Relaxed structures from a DFT study of ZrB2 (P6/mmm)

They can include metastable forms and reference structures, such as a clean host or a free molecule. Learned potentials proposed many of the starting structures, and made any amorphous part.

A crystal (2 B and 1 Zr atoms), relaxed in rev-vdW-DF2:
3
Lattice="3.1635 0 0 -1.5818 2.7397 0 0 0 3.538" pbc="T T T"
Zr 0 0 0
B 1.582 0.913 1.769
B 0 1.826 1.769
